Relaxed structures from a DFT study of a 5-layer stack of WSe2 in AbA BaB CbC BaB AbA stacking; sites lettered from the bottom, anions in capitals

They can include metastable forms, forms that only their symmetry keeps from distorting, and reference structures, such as a clean host or a free molecule. Many lattices were held, and may come from another functional.

A free-standing sheet (10 Se and 5 W atoms), relaxed in r2SCAN+rVV10:
15
Lattice="2.8606 -1.6516 0 2.8606 1.6516 0 0 0 44" pbc="T T F"
Se 0 0 7.122
W 1.907 0 8.789
Se 0 0 10.458
Se 1.907 0 13.723
W 0 0 15.392
Se 1.907 0 17.059
Se 3.814 0 20.332
W 1.907 0 22
Se 3.814 0 23.668
Se 1.907 0 26.941
W 0 0 28.608
Se 1.907 0 30.277
Se 0 0 33.542
W 1.907 0 35.211
Se 0 0 36.878

A free-standing sheet (10 Se and 5 W atoms), relaxed in rev-vdW-DF2:
15
Lattice="2.857 -1.6495 0 2.857 1.6495 0 0 0 44" pbc="T T F"
Se 0 0 7.198
W 1.905 0 8.884
Se 0 0 10.573
Se 1.905 0 13.749
W 0 0 15.438
Se 1.905 0 17.125
Se 3.809 0 20.312
W 1.905 0 22
Se 3.809 0 23.688
Se 1.905 0 26.875
W 0 0 28.562
Se 1.905 0 30.251
Se 0 0 33.427
W 1.905 0 35.116
Se 0 0 36.802

A free-standing sheet (10 Se and 5 W atoms), relaxed in optB86b-vdW:
15
Lattice="2.855 -1.6483 0 2.855 1.6483 0 0 0 44" pbc="T T F"
Se 0 0 7.171
W 1.903 0 8.858
Se 0 0 10.547
Se 1.903 0 13.735
W 0 0 15.424
Se 1.903 0 17.112
Se 3.807 0 20.311
W 1.903 0 22
Se 3.807 0 23.689
Se 1.903 0 26.888
W 0 0 28.576
Se 1.903 0 30.265
Se 0 0 33.453
W 1.903 0 35.142
Se 0 0 36.829

A free-standing sheet (10 Se and 5 W atoms), relaxed in LDA:
15
Lattice="2.8167 -1.6262 0 2.8167 1.6262 0 0 0 44" pbc="T T F"
Se 0 0 7.481
W 1.878 0 9.151
Se 0 0 10.825
Se 1.878 0 13.89
W 0 0 15.564
Se 1.878 0 17.236
Se 3.756 0 20.327
W 1.878 0 22
Se 3.756 0 23.673
Se 1.878 0 26.764
W 0 0 28.436
Se 1.878 0 30.11
Se 0 0 33.175
W 1.878 0 34.849
Se 0 0 36.519
